Relaxed crystal structures

CsRbPtAs2 (Cmcm), relaxed in r2SCAN:
{"group": "Cmcm", "cell": {"a": 7.037, "b": 14.171, "c": 6.466}, "sites": [["Rb", "4c", 0, 0.7939, 0.25], ["Cs", "4c", 0, 0.4052, 0.25], ["Pt", "4a", 0, 0, 0], ["As", "8g", 0.1718, 0.105, 0.25]]}

CsKPtAs2 (Cmcm), relaxed in r2SCAN:
{"group": "Cmcm", "cell": {"a": 7.007, "b": 13.638, "c": 6.395}, "sites": [["K", "4c", 0, 0.7954, 0.25], ["Cs", "4c", 0, 0.4009, 0.25], ["Pt", "4a", 0, 0, 0], ["As", "8g", 0.1725, 0.1105, 0.25]]}

CsRbPtAs2 (I4/m), relaxed in r2SCAN:
{"group": "I4/m", "cell": {"a": 13.295, "c": 7.956}, "sites": [["Rb", "4e", 0, 0, 0.292], ["Rb", "4d", 0, 0.5, 0.25], ["Cs", "8h", 0.3089, 0.2866, 0], ["Pt", "8h", 0.1189, 0.1341, 0], ["As", "16i", 0.2368, 0.0134, 0.1506]]}

CsRbPtAs2 (Cmcm), relaxed in r2SCAN:
{"group": "Cmcm", "cell": {"a": 6.667, "b": 15.629, "c": 6.352}, "sites": [["Cs", "4c", 0, 0.7946, 0.25], ["Rb", "4c", 0, 0.4253, 0.25], ["Pt", "4a", 0, 0, 0], ["As", "8g", 0.181, 0.0981, 0.25]]}
